Relaxed point defects in Mn2N (Pbcn)

Each is one defect in a periodic cell, named by the atoms that it adds and removes. Nearby atoms may have rearranged, and its site needn't be the most stable one. Unless it was free, the lattice is the bulk crystal's, which may come from another functional.

S in place of one N atom (Mn64N31S, net moment 0.4 μB), relaxed in r2SCAN:
96
Lattice="-9.2814 5.7556 0.014 -18.5628 0 0 18.5628 -17.2425 9.9266" pbc="T T T"
Mn -17.312 0.55 0.336
Mn -17.294 3.704 0.285
Mn -12.78 0.699 0.42
Mn -8.118 0.71 0.426
Mn -3.493 0.674 0.433
Mn -12.76 3.549 0.438
Mn -22.036 3.574 0.438
Mn -8.11 3.55 0.429
N -2.343 -0.774 1.25
S -18.583 2.12 1.232
N -16.221 -0.783 1.262
N -11.638 -0.717 1.25
N -6.941 -0.708 1.254
N -23.173 2.137 1.267
N -13.928 2.132 1.262
N -9.273 2.136 1.263
Mn -5.819 -2.103 2.048
Mn -15.084 -2.132 2.06
Mn -1.185 -2.133 2.061
Mn -15.067 0.761 2.062
Mn -10.432 0.782 2.061
Mn -5.771 0.777 2.059
Mn -10.541 -2 2.183
Mn -19.791 0.601 2.181
Mn -12.744 -3.637 2.943
Mn -3.472 -3.631 2.924
Mn 1.181 -3.637 2.921
Mn -17.418 -0.765 2.938
Mn -3.518 -0.768 2.939
Mn -12.803 -0.732 2.942
Mn -8.144 -0.743 2.913
Mn -8.024 -3.57 3.09
N -6.936 -5.033 3.724
N -2.321 -4.991 3.723
N 2.335 -4.998 3.717
N -18.568 -2.137 3.724
N -13.93 -2.128 3.73
N -4.661 -2.131 3.728
N -11.628 -5.019 3.771
N -9.287 -2.094 3.775
Mn -5.788 -6.446 4.549
Mn 3.482 -6.433 4.538
Mn -1.167 -3.557 4.544
Mn -10.437 -6.455 4.562
Mn -1.147 -6.399 4.554
Mn -15.089 -3.556 4.551
Mn -10.453 -3.555 4.56
Mn -5.796 -3.563 4.555
Mn -8.108 -7.94 5.392
Mn -3.466 -7.939 5.4
Mn 1.159 -7.934 5.435
Mn 5.806 -7.941 5.396
Mn -12.79 -5.07 5.425
Mn -8.13 -5.06 5.412
Mn -3.488 -5.064 5.409
Mn 1.157 -5.062 5.4
N -4.63 -9.363 6.224
N 0.006 -9.37 6.231
N 4.644 -9.367 6.216
N 9.302 -9.374 6.205
N -11.617 -6.486 6.235
N -6.973 -6.488 6.227
N -2.332 -6.491 6.228
N 2.315 -6.486 6.221
Mn -5.771 -10.747 6.994
Mn -1.147 -10.736 7.01
Mn 3.502 -10.742 7.002
Mn 8.137 -10.727 7.008
Mn -10.462 -7.867 6.966
Mn -5.82 -7.859 7.017
Mn -1.182 -7.856 7.023
Mn 3.461 -7.86 7.015
Mn -3.491 -12.258 7.891
Mn 5.787 -12.255 7.883
Mn 10.429 -12.275 7.878
Mn 1.146 -12.207 7.874
Mn -8.102 -9.383 7.884
Mn -3.459 -9.371 7.896
Mn 1.18 -9.368 7.897
Mn 5.788 -9.386 7.875
N -0.003 -13.583 8.616
N -6.921 -10.756 8.649
N -4.647 -13.629 8.672
N 4.636 -13.62 8.67
N 9.268 -13.632 8.676
N 6.947 -10.762 8.67
N -2.309 -10.742 8.682
N 2.343 -10.731 8.673
Mn -1.309 -14.933 9.277
Mn 3.476 -15.041 9.494
Mn 8.109 -15.049 9.504
Mn 12.762 -15.05 9.505
Mn -5.769 -12.181 9.498
Mn -1.144 -12.151 9.517
Mn 8.146 -12.164 9.508
Mn 3.523 -12.142 9.494
